Relaxed point defects in SrAl2 (P4/nmm)

Each is one defect in a periodic cell, named by the atoms that it adds and removes. Nearby atoms may have rearranged, and its site needn't be the most stable one. Unless it was free, the lattice is the bulk crystal's, which may come from another functional.

One interstitial H atom (Al8HSr4), relaxed in r2SCAN with the lattice free:
13
Lattice="-4.3641 -4.3641 -0.0001 -8.7282 0 -0.0001 21.8205 0.0002 -8.2164" pbc="T T T"
Al 12.067 -3.337 -8.207
Al 16.431 -3.337 -8.207
Al 18.613 -1.155 -8.143
Al 9.885 -3.435 -6.549
Al 5.52 -3.239 -6.549
Sr 7.828 -1.155 -5.421
Sr 11.941 -1.155 -5.421
H 1.156 -1.155 -4.098
Sr -3.208 -3.463 -2.776
Sr 1.156 -3.212 -2.776
Al -5.292 -1.155 -1.648
Al -1.124 -1.155 -1.648
Al -7.572 -1.155 -0.053
